Hexagonal Sc2SSe2 from first principles

This crystal was modelled from La2SSe2 (P-6m2; itself a randomly generated crystal) by replacing La by Sc.

PBE: plane-wave DFT (VASP), gave the structure
MACE-MPA-0: machine-learned potential, relaxed for itself
rSCAN: meta-GGA DFT (VASP), at the PBE geometry

Computing times, on virtual CPUs of a shared server
Method | k-points | One run
PBE (VASP) | 7×7×3 | 37 s on 1 CPU
rSCAN (VASP) | 7×7×3 | 1.8 min on 1 CPU
MACE-MPA-0 | n/a | under 1 s on 1 CPU
One run is the wall time to compute the 5-atom cell from scratch, at fixed geometry with those k-points, plus any analysis of its bands, orbitals and charges, which differs between methods.

The formation energy's elemental references include the S8 molecule.

The crystal is hexagonal (P-6m2). Its primitive cell in extended XYZ format, in Å:
5
Lattice="2.0606 0 3.5691 -4.1213 0 0 0 -8.645 0" pbc="T T T"
S 0 -4.323 0
Se 0 -1.562 2.379
Se 0 -7.083 2.379
Sc -2.061 0 1.19
Sc 0 -4.323 2.379

At 0 K, MACE-MPA-0 finds it unstable, with imaginary vibration at the zone centre (down to 72i cm⁻¹).

Property | Method and value
Band gap (eV) | PBE gives 0.16, rSCAN gives 0.38
Formation energy (eV/atom) | PBE gives −1.528, MACE-MPA-0 gives −1.527
Volume per atom (Å³) | PBE gives 25.43, MACE-MPA-0 gives 25.45
Bulk modulus (GPa) | MACE-MPA-0 gives 56
Harmonic-mean hole mass (m_e) | rSCAN gives 0.25